Relaxed structures from a DFT study of CHCHC adsorbed on Rh(111) precovered with 3.0 I per nm²

They can include metastable forms and reference structures, such as a clean host or a free molecule. Learned potentials proposed many of the starting structures, and made any amorphous part.

A slab (C3H2I3Rh64), relaxed in rev-vdW-DF2 with the first 32 atoms held:
72
Lattice="10.7803 0 0 -5.3901 9.336 0 0 0 22.5" pbc="T T F"
Rh 0 1.556 6
Rh 2.695 1.556 6
Rh 5.39 1.556 6
Rh 8.085 1.556 6
Rh -1.347 3.89 6
Rh 1.347 3.89 6
Rh 4.043 3.89 6
Rh 6.738 3.89 6
Rh -2.695 6.224 6
Rh 0 6.224 6
Rh 2.695 6.224 6
Rh 5.39 6.224 6
Rh -4.043 8.558 6
Rh -1.348 8.558 6
Rh 1.348 8.558 6
Rh 4.043 8.558 6
Rh 1.347 0.778 8.2
Rh 4.043 0.778 8.2
Rh 6.738 0.778 8.2
Rh 9.433 0.778 8.2
Rh 0 3.112 8.2
Rh 2.695 3.112 8.2
Rh 5.39 3.112 8.2
Rh 8.085 3.112 8.2
Rh -1.347 5.446 8.2
Rh 1.347 5.446 8.2
Rh 4.043 5.446 8.2
Rh 6.738 5.446 8.2
Rh -2.695 7.78 8.2
Rh 0 7.78 8.2
Rh 2.695 7.78 8.2
Rh 5.39 7.78 8.2
Rh 2.692 0.005 10.348
Rh -0.001 0.001 10.415
Rh 5.399 0.017 10.374
Rh 8.084 0.008 10.366
Rh -1.346 2.341 10.369
Rh 1.347 2.327 10.375
Rh 4.036 2.328 10.374
Rh 6.733 2.345 10.362
Rh -2.695 4.667 10.393
Rh -0.004 4.67 10.37
Rh 2.692 4.663 10.408
Rh 5.384 4.672 10.369
Rh -1.366 7.003 10.362
Rh 1.34 7.004 10.365
Rh 4.038 7.004 10.361
Rh 6.736 6.997 10.365
Rh 8.078 1.569 12.524
Rh 6.762 3.921 12.544
Rh -0.017 6.235 12.538
Rh 5.367 6.213 12.529
Rh -0.036 1.548 12.556
Rh 5.417 1.546 12.55
Rh 2.695 1.56 12.634
Rh -1.39 3.942 12.564
Rh 1.368 3.901 12.566
Rh 4.005 3.899 12.569
Rh 2.682 6.194 12.553
Rh -4.13 8.541 12.617
Rh -1.272 8.521 12.55
Rh 1.316 8.578 12.561
Rh 4.033 8.581 12.557
Rh -2.687 6.238 12.675
C -2.576 9.296 13.755
C -3.538 7.138 14.254
I -0.032 3.138 14.73
I 5.41 3.154 14.727
I 2.67 7.774 14.732
C -3.324 8.486 14.674
H 6.588 6.529 14.9
H -3.825 8.908 15.555

A slab (C3H2I3Rh64), relaxed in rev-vdW-DF2 with the first 32 atoms held:
72
Lattice="10.7803 0 0 -5.3901 9.336 0 0 0 22.5" pbc="T T F"
Rh 0 1.556 6
Rh 2.695 1.556 6
Rh 5.39 1.556 6
Rh 8.085 1.556 6
Rh -1.347 3.89 6
Rh 1.347 3.89 6
Rh 4.043 3.89 6
Rh 6.738 3.89 6
Rh -2.695 6.224 6
Rh 0 6.224 6
Rh 2.695 6.224 6
Rh 5.39 6.224 6
Rh -4.043 8.558 6
Rh -1.348 8.558 6
Rh 1.348 8.558 6
Rh 4.043 8.558 6
Rh 1.347 0.778 8.2
Rh 4.043 0.778 8.2
Rh 6.738 0.778 8.2
Rh 9.433 0.778 8.2
Rh 0 3.112 8.2
Rh 2.695 3.112 8.2
Rh 5.39 3.112 8.2
Rh 8.085 3.112 8.2
Rh -1.347 5.446 8.2
Rh 1.347 5.446 8.2
Rh 4.043 5.446 8.2
Rh 6.738 5.446 8.2
Rh -2.695 7.78 8.2
Rh 0 7.78 8.2
Rh 2.695 7.78 8.2
Rh 5.39 7.78 8.2
Rh 2.695 0.004 10.346
Rh 5.399 0.018 10.374
Rh 8.081 0.007 10.361
Rh -1.351 2.346 10.366
Rh 1.35 2.331 10.374
Rh 4.036 2.33 10.373
Rh 6.729 2.347 10.361
Rh -2.697 4.67 10.39
Rh -0.006 4.672 10.368
Rh 2.692 4.666 10.405
Rh 5.382 4.673 10.371
Rh -1.361 7 10.372
Rh 1.333 7.003 10.377
Rh 4.036 7.003 10.361
Rh 6.741 6.995 10.362
Rh 5.389 9.334 10.393
Rh -0.037 1.564 12.51
Rh 8.096 1.577 12.52
Rh 6.761 3.915 12.544
Rh 2.7 6.204 12.546
Rh 5.369 6.215 12.528
Rh 5.419 1.545 12.551
Rh 2.68 1.572 12.638
Rh -1.382 3.897 12.571
Rh 1.357 3.867 12.584
Rh 4.003 3.896 12.571
Rh -0.015 6.232 12.578
Rh -1.276 8.53 12.551
Rh -4.133 8.555 12.612
Rh 1.319 8.583 12.563
Rh 4.037 8.596 12.552
Rh -2.71 6.247 12.662
C -2.583 9.305 13.754
C -3.556 7.147 14.247
I 5.412 3.154 14.726
I 2.719 7.825 14.732
C -3.331 8.492 14.672
I -0.027 4.608 14.752
H 6.57 6.542 14.896
H -3.825 8.912 15.557

A slab (C3H2I3Rh64), relaxed in rev-vdW-DF2 with the first 32 atoms held:
72
Lattice="10.7803 0 0 -5.3901 9.336 0 0 0 22.5" pbc="T T F"
Rh 0 1.556 6
Rh 2.695 1.556 6
Rh 5.39 1.556 6
Rh 8.085 1.556 6
Rh -1.347 3.89 6
Rh 1.347 3.89 6
Rh 4.043 3.89 6
Rh 6.738 3.89 6
Rh -2.695 6.224 6
Rh 0 6.224 6
Rh 2.695 6.224 6
Rh 5.39 6.224 6
Rh -4.043 8.558 6
Rh -1.348 8.558 6
Rh 1.348 8.558 6
Rh 4.043 8.558 6
Rh 1.347 0.778 8.2
Rh 4.043 0.778 8.2
Rh 6.738 0.778 8.2
Rh 9.433 0.778 8.2
Rh 0 3.112 8.2
Rh 2.695 3.112 8.2
Rh 5.39 3.112 8.2
Rh 8.085 3.112 8.2
Rh -1.347 5.446 8.2
Rh 1.347 5.446 8.2
Rh 4.043 5.446 8.2
Rh 6.738 5.446 8.2
Rh -2.695 7.78 8.2
Rh 0 7.78 8.2
Rh 2.695 7.78 8.2
Rh 5.39 7.78 8.2
Rh 2.695 0.018 10.373
Rh 5.399 0.013 10.356
Rh 8.085 0.009 10.38
Rh -1.347 2.337 10.36
Rh 1.349 2.326 10.376
Rh 4.035 2.329 10.371
Rh 6.735 2.34 10.358
Rh -0.005 4.66 10.394
Rh 2.688 4.671 10.381
Rh 5.385 4.662 10.39
Rh 8.081 4.673 10.375
Rh -1.365 7.001 10.358
Rh 1.34 7.006 10.361
Rh 4.037 7.001 10.36
Rh 6.737 6.997 10.359
Rh 5.389 9.332 10.399
Rh 8.077 1.548 12.544
Rh -0.037 1.562 12.524
Rh 5.411 1.563 12.517
Rh -0.022 6.218 12.534
Rh 2.68 6.21 12.544
Rh 5.367 6.203 12.527
Rh -1.27 8.511 12.546
Rh -1.333 3.93 12.57
Rh 1.303 3.91 12.56
Rh 4.063 3.909 12.556
Rh 6.698 3.915 12.55
Rh -4.137 8.538 12.615
Rh 1.305 8.584 12.563
Rh 4.036 8.583 12.56
Rh 2.697 1.538 12.732
Rh -2.693 6.239 12.662
C -2.58 9.209 13.765
C -3.574 7.086 14.251
I 8.063 3.111 14.721
I 2.668 7.779 14.733
C -3.352 8.427 14.683
I 2.667 3.302 14.776
H 6.551 6.468 14.887
H -3.85 8.857 15.562

A slab (C3H2I3Rh64), relaxed in rev-vdW-DF2 with the first 32 atoms held:
72
Lattice="10.7803 0 0 -5.3901 9.336 0 0 0 22.5" pbc="T T F"
Rh 0 1.556 6
Rh 2.695 1.556 6
Rh 5.39 1.556 6
Rh 8.085 1.556 6
Rh -1.347 3.89 6
Rh 1.347 3.89 6
Rh 4.043 3.89 6
Rh 6.738 3.89 6
Rh -2.695 6.224 6
Rh 0 6.224 6
Rh 2.695 6.224 6
Rh 5.39 6.224 6
Rh -4.043 8.558 6
Rh -1.348 8.558 6
Rh 1.348 8.558 6
Rh 4.043 8.558 6
Rh 1.347 0.778 8.2
Rh 4.043 0.778 8.2
Rh 6.738 0.778 8.2
Rh 9.433 0.778 8.2
Rh 0 3.112 8.2
Rh 2.695 3.112 8.2
Rh 5.39 3.112 8.2
Rh 8.085 3.112 8.2
Rh -1.347 5.446 8.2
Rh 1.347 5.446 8.2
Rh 4.043 5.446 8.2
Rh 6.738 5.446 8.2
Rh -2.695 7.78 8.2
Rh 0 7.78 8.2
Rh 2.695 7.78 8.2
Rh 5.39 7.78 8.2
Rh 2.692 0.005 10.348
Rh -0.002 0.001 10.414
Rh 5.399 0.017 10.374
Rh 8.084 0.008 10.366
Rh -1.346 2.341 10.369
Rh 1.347 2.327 10.375
Rh 4.035 2.328 10.374
Rh 6.733 2.345 10.362
Rh -2.696 4.667 10.393
Rh -0.004 4.67 10.37
Rh 2.691 4.663 10.408
Rh 5.384 4.672 10.369
Rh -1.366 7.003 10.362
Rh 1.34 7.004 10.365
Rh 4.038 7.004 10.361
Rh 6.736 6.997 10.364
Rh 8.078 1.569 12.524
Rh 6.762 3.92 12.544
Rh -0.018 6.235 12.538
Rh 5.366 6.212 12.529
Rh -0.036 1.547 12.556
Rh 5.417 1.546 12.55
Rh 2.695 1.56 12.634
Rh -1.391 3.942 12.564
Rh 1.368 3.901 12.566
Rh 4.004 3.898 12.569
Rh 2.682 6.194 12.552
Rh -4.13 8.541 12.616
Rh -1.273 8.521 12.551
Rh 1.315 8.578 12.561
Rh 4.033 8.58 12.557
Rh -2.688 6.237 12.676
C -2.577 9.296 13.756
C -3.542 7.137 14.253
I -0.032 3.137 14.73
I 5.41 3.154 14.727
I 2.669 7.774 14.732
C -3.328 8.485 14.672
H 6.582 6.532 14.902
H -3.832 8.908 15.551
